Relaxed structures: P63/mmc LiO(11-20) on I-42d CuAlSe2(110)

2 cells of LiO(11-20) on 2 of CuAlSe2(110), with [0001] along [1-10]; the film is strained by +4.3% and +2.5% in the plane and −0.8% along its normal. The learned potential PET-MAD placed the film on the substrate, for up to three pairs of terminations. DFT then relaxed up to 6 Å on each side of the interface, with the rest of the substrate held and the rest of the film rigid, and the same atoms of each slab alone.

The interface (24 Al, 24 Cu, 88 Li, 88 O and 48 Se atoms), relaxed in r2SCAN+rVV10:
272
Lattice="4.59 6.4109 0 -8.9543 6.4109 0 0 0 53.76" pbc="T T F"
Se -3.34 2.434 7.206
Se -5.522 8.845 7.206
Se -7.859 5.699 7.601
Se -1.087 5.699 7.601
Cu -1.486 3.404 8.213
Al -5.881 6.84 8.246
Al 0.891 6.84 8.246
Cu -3.668 9.815 8.213
Cu -6.414 9.324 9.349
Cu 0.358 9.324 9.349
Se -4.434 5.476 9.539
Se 2.338 5.476 9.539
Se 0.108 2.388 9.61
Al -2.228 6.397 9.554
Al 4.544 6.397 9.554
Se -2.075 8.799 9.61
Se -3.317 2.397 11.543
Al -1.056 3.22 11.519
Se -1.074 5.612 11.534
Cu -5.559 6.386 11.462
Cu 1.213 6.386 11.462
Se -5.499 8.808 11.543
Al -3.239 9.631 11.519
Se -3.256 12.023 11.534
Cu 0 0 13.498
Se 0.033 2.411 13.49
Al -4.477 3.205 13.498
Al 2.295 3.205 13.498
Se -4.454 5.603 13.506
Se 2.318 5.603 13.506
Cu -2.182 6.411 13.498
Se -2.149 8.822 13.49
Cu -1.091 3.205 15.469
Se -7.83 5.616 15.477
Se -1.058 5.616 15.477
Al -5.568 6.411 15.469
Al 1.204 6.411 15.469
Se -5.545 8.809 15.461
Se 1.227 8.809 15.461
Cu -3.273 9.616 15.469
Al 0 0 17.44
Se 0.023 2.397 17.448
Cu -4.477 3.206 17.44
Cu 2.295 3.205 17.44
Se -4.444 5.616 17.432
Se 2.328 5.616 17.432
Al -2.182 6.411 17.44
Se -2.159 8.809 17.448
Se -3.353 2.411 19.419
Al -1.091 3.205 19.411
Se -1.068 5.603 19.403
Cu -5.568 6.411 19.411
Cu 1.204 6.411 19.411
Se -5.535 8.822 19.419
Al -3.273 9.616 19.411
Se -3.25 12.014 19.403
Cu 0 0 21.382
Se 0.033 2.411 21.374
Al -4.477 3.206 21.382
Al 2.295 3.205 21.382
Se -4.454 5.603 21.39
Se 2.318 5.603 21.39
Cu -2.182 6.411 21.382
Se -2.149 8.822 21.374
Se -5.545 8.809 23.345
Se 1.227 8.809 23.345
Cu -1.091 3.205 23.354
Se -7.83 5.616 23.362
Se -1.058 5.616 23.362
Al -5.568 6.411 23.354
Al 1.204 6.411 23.354
Cu -3.273 9.616 23.354
Se 2.384 5.535 25.227
Al 0.015 0.038 25.322
Se -0.005 2.418 25.335
Al -2.176 6.393 25.336
Se -2.11 8.798 25.287
Cu -4.431 3.222 25.36
Se -4.46 5.628 25.354
Cu -6.661 9.525 25.377
Cu 1.21 6.436 27.066
Al -3.314 9.626 27.185
Se -3.31 2.393 27.322
Se -7.826 5.628 27.296
Se -1.005 5.563 27.28
Al -1 3.134 27.424
Se -5.527 8.803 27.358
Cu -5.464 6.363 27.464
Cu -2.55 6.554 28.749
Se 2.144 5.842 29.114
Se 0.33 2.366 29.197
Se -2.373 8.873 29.198
Al -0.01 9.374 29.292
Cu -4.471 12.457 29.303
Se -4.426 5.327 29.352
Al -6.452 9.887 29.358
O 0.147 8.738 30.975
O -5.891 9.954 30.958
O -4.475 12.392 31.124
Li 0.882 6.829 31.186
Li -7.622 7.343 31.178
O -0.792 7.573 31.239
Li -4.028 10.425 31.206
Li -2.757 4.785 31.294
Li -3.815 7.465 31.312
Li -1.088 1.295 31.41
O -1.862 3.164 31.415
O -5.738 7.339 31.412
Li 0.983 4.05 31.488
Li -5.614 4.379 31.541
O -0.953 4.363 31.467
O -6.395 6.037 31.563
Li 3.11 5.282 32.396
Li -5.872 8.922 32.547
O -2.571 10.152 32.639
Li -3.291 2.71 32.712
O 1.177 5.736 32.73
O -3.301 5.998 32.734
O 2.029 7.007 32.727
Li -1.524 8.463 32.733
O -3.423 8.888 32.695
O 0.348 1.546 32.805
O -4.12 4.704 32.804
Li -0.987 5.805 32.825
Li -7.848 5.861 32.896
O 1.155 2.817 32.954
Li -0.729 3.203 32.958
Li -5.212 6.342 32.959
Li -3.737 10.069 34.243
O -5.609 10.597 34.231
Li -1.109 0.939 34.271
Li 1.249 4.271 34.337
Li -2.979 4.798 34.329
Li 0.838 6.941 34.281
O -1.128 7.364 34.294
Li -3.324 7.46 34.317
O -0.244 8.617 34.254
O -4.699 11.825 34.261
O -1.979 3.133 34.391
Li -5.619 4.212 34.378
O -1.096 4.391 34.409
O -6.454 6.285 34.421
O -5.562 7.535 34.378
Li -7.452 8 34.361
O 0.263 1.507 35.856
Li -3.381 2.645 35.857
O 1.205 2.738 35.859
Li -0.747 3.181 35.858
O -4.214 4.712 35.856
Li 3.054 5.311 35.858
O 1.099 5.755 35.858
Li -7.859 5.85 35.857
O -3.272 5.943 35.859
Li -1.09 5.852 35.858
Li -5.224 6.387 35.858
O 2.042 6.984 35.858
Li -1.423 8.516 35.858
O -3.378 8.96 35.858
Li -5.567 9.057 35.858
O -2.435 10.19 35.858
Li -1.143 1.042 37.395
O -1.975 3.11 37.394
Li -5.62 4.248 37.395
Li 1.148 4.249 37.396
O -1.033 4.34 37.397
Li -2.986 4.784 37.395
O -6.453 6.315 37.394
Li 0.815 6.914 37.396
O -1.14 7.358 37.396
O -5.51 7.546 37.397
Li -3.329 7.455 37.396
Li -7.463 7.989 37.395
O -0.197 8.587 37.395
Li -3.662 10.119 37.396
O -5.617 10.563 37.396
O -4.674 11.793 37.395
O 0.263 1.507 38.932
Li -3.381 2.645 38.933
O 1.205 2.738 38.934
Li -0.747 3.181 38.933
O -4.214 4.712 38.932
Li 3.054 5.311 38.934
O 1.099 5.755 38.934
Li -7.859 5.85 38.933
O -3.272 5.943 38.934
Li -1.09 5.852 38.933
Li -5.224 6.387 38.933
O 2.042 6.984 38.933
Li -1.423 8.516 38.934
O -3.378 8.96 38.934
Li -5.567 9.057 38.933
O -2.435 10.19 38.933
Li -1.143 1.042 40.47
O -1.975 3.11 40.47
Li -5.62 4.248 40.47
Li 1.148 4.249 40.471
O -1.033 4.34 40.472
Li -2.986 4.784 40.471
O -6.453 6.315 40.47
Li 0.815 6.914 40.472
O -1.14 7.358 40.471
O -5.51 7.546 40.472
Li -3.329 7.455 40.471
Li -7.463 7.989 40.471
O -0.197 8.587 40.471
Li -3.662 10.119 40.472
O -5.617 10.563 40.471
O -4.674 11.793 40.471
O 0.263 1.507 42.007
Li -3.381 2.645 42.008
O 1.205 2.738 42.01
Li -0.747 3.181 42.009
O -4.214 4.712 42.007
Li 3.054 5.311 42.009
O 1.099 5.755 42.009
Li -7.859 5.85 42.008
O -3.272 5.943 42.01
Li -1.09 5.852 42.009
Li -5.224 6.387 42.009
O 2.042 6.984 42.008
Li -1.423 8.516 42.009
O -3.378 8.96 42.009
Li -5.567 9.057 42.009
O -2.435 10.19 42.008
Li 1.15 4.247 43.446
Li -3.327 7.452 43.446
Li -1.139 1.039 43.459
O -1.923 3.076 43.52
Li -5.616 4.245 43.459
O -1.016 4.323 43.523
Li -2.943 4.753 43.547
O -6.4 6.281 43.52
Li 0.772 6.941 43.547
O -1.159 7.377 43.522
O -5.493 7.529 43.523
Li -7.42 7.959 43.547
O -0.25 8.621 43.524
Li -3.705 10.147 43.547
O -5.636 10.582 43.522
O -4.727 11.827 43.524
Li -0.652 3.114 45.016
Li 2.955 5.378 45.019
Li -5.129 6.32 45.016
Li -1.522 8.583 45.019
Li -3.377 2.643 45.107
Li -7.854 5.848 45.107
Li -1.089 5.85 45.108
Li -5.566 9.056 45.108
O 0.407 1.412 45.153
O 1.296 2.656 45.153
O -4.07 4.618 45.153
O 1 5.837 45.155
O -3.181 5.861 45.153
O 1.896 7.076 45.156
O -3.477 9.042 45.155
O -2.581 10.281 45.156
Li -1.143 1.037 46.396
Li -5.62 4.243 46.396
Li 1.15 4.244 46.392
Li -3.327 7.449 46.392
O -1.741 2.95 46.535
O -0.85 4.194 46.544
O -6.218 6.156 46.535
O -5.327 7.4 46.544
O -1.329 7.506 46.541
O -0.436 8.748 46.548
O -5.807 10.711 46.541
O -4.913 11.953 46.548
Li -2.656 4.545 46.581
Li 0.479 7.15 46.583
Li -7.133 7.751 46.581
Li -3.998 10.356 46.583

The strained slab of P63/mmc LiO(11-20) alone (88 Li and 88 O atoms), relaxed in r2SCAN+rVV10:
176
Lattice="4.59 6.4109 0 -8.9543 6.4109 0 0 0 28.8" pbc="T T F"
Li -2.648 4.548 6.725
Li 0.509 7.133 6.726
Li -7.125 7.753 6.725
Li -3.968 10.338 6.726
O -1.737 2.949 6.793
O -0.841 4.2 6.794
O -6.214 6.154 6.793
O -5.318 7.405 6.794
O -1.298 7.481 6.795
O -0.402 8.732 6.794
O -5.776 10.686 6.795
O -4.88 11.937 6.794
Li -1.126 1.032 6.923
Li -5.603 4.238 6.923
Li 1.168 4.238 6.927
Li -3.309 7.443 6.927
O 0.422 1.404 8.171
Li -3.365 2.635 8.172
O 1.315 2.649 8.172
O -4.055 4.609 8.171
Li -7.842 5.84 8.172
Li -1.071 5.842 8.177
O 1.022 5.827 8.173
O -3.162 5.855 8.172
O 1.916 7.072 8.172
Li -5.548 9.048 8.177
O -3.455 9.032 8.173
O -2.561 10.277 8.172
Li -0.642 3.112 8.303
Li 2.98 5.365 8.303
Li -5.12 6.317 8.303
Li -1.497 8.57 8.303
Li -1.128 1.032 9.83
O -1.901 3.067 9.819
Li -5.605 4.238 9.83
Li 1.168 4.24 9.846
O -0.997 4.312 9.819
Li -2.922 4.742 9.769
O -6.378 6.272 9.819
Li 0.782 6.939 9.771
Li -3.31 7.446 9.846
O -1.144 7.37 9.819
O -5.474 7.518 9.819
Li -7.399 7.948 9.769
O -0.239 8.615 9.819
Li -3.696 10.145 9.771
O -5.621 10.575 9.819
O -4.716 11.821 9.819
O 0.279 1.499 11.323
Li -3.365 2.637 11.324
O 1.221 2.729 11.325
Li -0.731 3.173 11.324
O -4.198 4.704 11.323
Li 3.07 5.303 11.325
O 1.115 5.747 11.325
Li -7.843 5.842 11.324
Li -1.074 5.844 11.325
O -3.256 5.935 11.325
Li -5.208 6.379 11.324
O 2.058 6.976 11.324
Li -1.408 8.508 11.325
Li -5.551 9.049 11.325
O -3.362 8.952 11.325
O -2.419 10.182 11.324
Li -1.127 1.034 12.862
O -1.959 3.102 12.861
Li -5.604 4.239 12.862
Li 1.164 4.241 12.862
O -1.017 4.332 12.863
Li -2.97 4.776 12.862
O -6.437 6.307 12.861
Li 0.831 6.905 12.863
O -1.123 7.35 12.862
Li -3.313 7.446 12.862
O -5.494 7.538 12.863
Li -7.447 7.981 12.862
O -0.181 8.579 12.862
Li -3.646 10.111 12.863
O -5.601 10.555 12.862
O -4.658 11.784 12.862
O 0.279 1.499 14.399
Li -3.365 2.637 14.399
O 1.221 2.729 14.401
Li -0.731 3.173 14.4
O -4.198 4.704 14.399
Li 3.07 5.303 14.4
O 1.115 5.747 14.4
Li -7.843 5.842 14.399
Li -1.074 5.844 14.4
O -3.256 5.935 14.401
Li -5.208 6.379 14.4
O 2.058 6.976 14.4
Li -1.408 8.508 14.4
Li -5.551 9.049 14.4
O -3.362 8.952 14.4
O -2.419 10.182 14.4
Li -1.127 1.034 15.937
O -1.959 3.102 15.936
Li -5.604 4.239 15.937
Li 1.164 4.241 15.938
O -1.017 4.332 15.938
Li -2.97 4.776 15.938
O -6.437 6.307 15.936
Li 0.831 6.905 15.938
O -1.123 7.35 15.938
Li -3.313 7.446 15.938
O -5.494 7.538 15.938
Li -7.447 7.981 15.938
O -0.181 8.579 15.937
Li -3.646 10.111 15.938
O -5.601 10.555 15.938
O -4.658 11.784 15.937
O 0.279 1.499 17.474
Li -3.365 2.637 17.475
O 1.221 2.729 17.476
Li -0.731 3.173 17.475
O -4.198 4.704 17.474
Li 3.07 5.303 17.476
O 1.115 5.747 17.476
Li -7.843 5.842 17.475
Li -1.074 5.844 17.476
O -3.256 5.935 17.476
Li -5.208 6.379 17.475
O 2.058 6.976 17.475
Li -1.408 8.508 17.476
Li -5.551 9.049 17.476
O -3.362 8.952 17.476
O -2.419 10.182 17.475
Li -1.123 1.031 18.926
Li -5.6 4.236 18.926
Li 1.166 4.239 18.913
Li -3.311 7.444 18.913
O -1.907 3.068 18.986
O -1 4.315 18.989
Li -2.927 4.745 19.013
O -6.384 6.273 18.986
Li 0.788 6.933 19.014
O -1.143 7.368 18.989
O -5.477 7.52 18.989
Li -7.404 7.95 19.013
O -0.234 8.613 18.99
Li -3.689 10.139 19.014
O -5.62 10.574 18.989
O -4.711 11.819 18.99
Li -0.636 3.106 20.482
Li 2.971 5.369 20.486
Li -5.114 6.311 20.482
Li -1.506 8.575 20.486
O 0.423 1.404 20.619
Li -3.361 2.634 20.574
O 1.312 2.647 20.619
O -4.054 4.61 20.619
Li -7.838 5.84 20.574
Li -1.073 5.842 20.575
O 1.016 5.828 20.622
O -3.165 5.853 20.619
O 1.912 7.068 20.622
Li -5.55 9.047 20.575
O -3.461 9.034 20.622
O -2.565 10.273 20.622
Li -1.127 1.029 21.863
Li -5.604 4.234 21.863
Li 1.166 4.236 21.859
Li -3.311 7.441 21.859
O -1.725 2.942 22.002
O -0.834 4.186 22.01
Li -2.64 4.537 22.048
O -6.202 6.147 22.002
Li 0.495 7.142 22.049
O -5.311 7.391 22.01
O -1.313 7.498 22.007
Li -7.117 7.742 22.048
O -0.42 8.739 22.015
Li -3.982 10.348 22.049
O -5.791 10.703 22.007
O -4.897 11.945 22.015
